Relaxed crystal structures

Ba2Cu2ZrS5 (C2/m), relaxed in HSE06:
{"group": "C2/m", "cell": {"a": 13.657, "b": 3.967, "c": 9.24, "beta": 116.29}, "sites": [["Ba", "4i", 0.1773, 0, 0.702], ["Cu", "4i", 0.4476, 0, 0.7076], ["Zr", "2a", 0, 0, 0], ["S", "2d", 0, 0.5, 0.5], ["S", "4i", 0.1439, 0, 0.2954], ["S", "4i", 0.3911, 0, 0.0526]]}

Ba2Cu2ZrSe5 (C2/m), relaxed in HSE06:
{"group": "C2/m", "cell": {"a": 14.127, "b": 4.139, "c": 9.64, "beta": 116}, "sites": [["Ba", "4i", 0.175, 0, 0.7023], ["Cu", "4i", 0.4485, 0, 0.7132], ["Zr", "2a", 0, 0, 0], ["Se", "2d", 0, 0.5, 0.5], ["Se", "4i", 0.1464, 0, 0.2966], ["Se", "4i", 0.3872, 0, 0.0508]]}
